Relaxed point defects in Y2MgS3 (P-3m1)

Each is one defect in a periodic cell, named by the atoms that it adds and removes. Nearby atoms may have rearranged, and its site needn't be the most stable one. Unless it was free, the lattice is the bulk crystal's, which may come from another functional.

One S vacancy (Mg9S26Y18), relaxed in r2SCAN:
53
Lattice="11.4714 0 0 -5.7357 9.9345 0 22.9428 13.246 9.5355" pbc="T T T"
Mg -1.907 3.312 0
Mg 1.907 3.312 0
Mg 5.736 3.312 0
Mg -3.822 6.627 0
Mg 0 6.623 0.038
Mg 3.822 6.627 0
Mg -1.914 9.931 0
Mg 1.914 9.931 0
S 5.736 7.744 1.415
S 3.839 11.03 1.415
S 7.633 11.03 1.415
S 3.832 4.411 1.459
S 7.639 4.411 1.459
S 11.471 4.397 1.489
S 1.928 7.736 1.489
S 9.544 7.736 1.489
S 0 11.048 1.459
Y 9.524 5.499 3.248
Y 13.419 5.499 3.248
Y 17.207 5.6 3.236
Y 11.471 8.871 3.248
Y 9.49 12.102 3.236
Y 13.453 12.102 3.236
Y 7.62 8.846 3.263
Y 15.322 8.846 3.263
Y 5.736 12.111 3.263
S 11.471 13.246 4.741
S 15.297 6.626 4.768
S 19.117 6.626 4.768
S 13.387 9.935 4.768
S 21.027 9.935 4.768
S 15.297 13.243 4.768
S 19.117 13.243 4.768
S 17.207 16.558 4.794
Y 15.322 11.023 6.272
Y 19.092 11.023 6.272
Y 22.943 10.998 6.288
Y 17.207 14.269 6.3
Y 13.419 14.37 6.288
Y 20.996 14.37 6.288
Y 11.471 17.693 6.272
Y 15.225 17.702 6.3
Y 19.189 17.702 6.3
S 21.015 12.133 8.047
S 24.871 12.133 8.047
S 22.943 15.472 8.047
S 28.679 12.125 8.12
S 19.111 15.459 8.076
S 26.775 15.459 8.076
S 17.207 18.756 8.076
S 21.046 18.774 8.12
S 24.84 18.774 8.12
Mg 22.943 13.246 9.498
